Relaxed point defects in W (Im-3m)

Each is one defect in a periodic cell, named by the atoms that it adds and removes. Nearby atoms may have rearranged, and its site needn't be the most stable one. Unless it was free, the lattice is the bulk crystal's, which may come from another functional.

V in place of one W atom (VW53), relaxed in r2SCAN:
54
Lattice="0 0 -9.5066 0 9.5066 0 9.5066 0 0" pbc="T T T"
W 1.575 1.575 -7.932
W 4.753 1.583 -7.923
W 7.932 1.575 -7.932
W 1.583 4.753 -7.923
W 4.753 4.753 -7.923
W 7.923 4.753 -7.923
W 1.575 7.932 -7.932
W 4.753 7.923 -7.923
W 7.932 7.932 -7.932
W 0 0 -6.347
W 3.167 0 -6.34
W 6.34 0 -6.34
W 0 3.167 -6.34
W 3.166 3.166 -6.34
W 6.34 3.166 -6.34
W 0 6.34 -6.34
W 3.166 6.34 -6.34
W 6.34 6.34 -6.34
W 1.583 1.583 -4.753
W 4.753 1.583 -4.753
W 7.923 1.583 -4.753
W 1.583 4.753 -4.753
W 4.753 4.753 -4.753
W 7.923 4.753 -4.753
W 1.583 7.923 -4.753
W 4.753 7.923 -4.753
W 7.923 7.923 -4.753
W 0 0 -3.159
W 3.167 0 -3.167
W 6.34 0 -3.167
W 0 3.167 -3.167
W 3.166 3.166 -3.166
W 6.34 3.166 -3.166
W 0 6.34 -3.167
W 3.166 6.34 -3.166
W 6.34 6.34 -3.166
W 1.575 1.575 -1.575
W 4.753 1.583 -1.583
W 7.932 1.575 -1.575
W 1.583 4.753 -1.583
W 4.753 4.753 -1.583
W 7.923 4.753 -1.583
W 1.575 7.932 -1.575
W 4.753 7.923 -1.583
W 7.932 7.932 -1.575
V 0 0 0
W 3.159 0 0
W 6.347 0 0
W 0 3.159 0
W 3.167 3.167 0
W 6.34 3.167 0
W 0 6.347 0
W 3.167 6.34 0
W 6.34 6.34 0
